Relaxed structures from a DFT study of the gas-phase reaction Hf(CH3O)3Cp + B(OH)(OSiH3)2 → Hf(OB(OSiH3)2)(CH3O)2Cp + CH3OH; second reactant: a molecular model of boron's hydroxyl, surface modeled: silica

They can include metastable forms and fragments. Learned potentials proposed many of the starting structures.

A free molecule (1 B, 7 C, 17 H, 1 Hf, 5 O and 2 Si atoms, singlet), relaxed in ωB97X-D3(BJ):
33
pbc="F F F"
Hf -0.174 -0.652 -0.128
C 1.256 -2.71 1.971
H 0.748 -3.654 2.24
H 2.167 -2.96 1.397
H 1.567 -2.211 2.906
O 0.406 -1.887 1.236
C -3.086 -1.416 -1.388
H -2.8 -1.466 -2.455
H -3.555 -2.377 -1.112
H -3.842 -0.62 -1.273
O -1.979 -1.16 -0.58
C 0.305 0.028 -2.498
H -0.488 0.529 -3.054
C 1.291 0.661 -1.701
H 1.385 1.734 -1.535
C 2.109 -0.347 -1.129
H 2.947 -0.184 -0.451
C 1.635 -1.606 -1.586
H 2.043 -2.58 -1.314
C 0.52 -1.375 -2.428
H -0.081 -2.14 -2.92
O -0.374 1.076 0.825
B -0.172 2.307 1.353
O -0.844 3.401 0.861
Si -1.947 3.298 -0.365
H -1.315 2.764 -1.602
H -2.436 4.672 -0.628
H -3.088 2.422 0.004
O 0.716 2.495 2.387
Si 1.567 1.261 3.08
H 2.47 1.864 4.088
H 2.385 0.547 2.062
H 0.664 0.282 3.736

The reactants' complex (1 B, 8 C, 21 H, 1 Hf, 6 O and 2 Si atoms, singlet), relaxed in ωB97X-D3(BJ):
39
pbc="F F F"
Hf -0.657 0.753 0.333
C 1.336 1.831 2.671
H 1.657 2.761 2.161
H 2.236 1.214 2.85
H 0.919 2.11 3.655
O 0.398 1.134 1.915
C -3.049 0.707 2.41
H -3.682 1.598 2.24
H -2.365 0.926 3.25
H -3.71 -0.124 2.712
O -2.339 0.37 1.253
C 2.3 -0.543 -0.388
H 2.77 -1.537 -0.342
H 2.682 0.077 0.436
H 2.546 -0.076 -1.355
O 0.897 -0.666 -0.243
C -1.702 2.813 -0.59
H -2.669 3.104 -0.18
C -1.49 1.95 -1.697
H -2.264 1.447 -2.277
C -0.092 1.813 -1.888
H 0.385 1.173 -2.631
C 0.562 2.589 -0.899
H 1.64 2.678 -0.76
C -0.432 3.207 -0.096
H -0.252 3.853 0.763
O -1.229 -1.026 -0.888
H -1.923 -1.613 -0.575
B 0.119 -1.685 -1.078
O 0.165 -2.985 -0.476
Si 0.339 -3.256 1.129
H -0.564 -2.361 1.911
H -0.02 -4.669 1.406
H 1.735 -3.016 1.586
O 0.548 -1.66 -2.427
Si 1.15 -2.936 -3.259
H 1.526 -2.435 -4.607
H 0.157 -4.031 -3.417
H 2.371 -3.489 -2.609
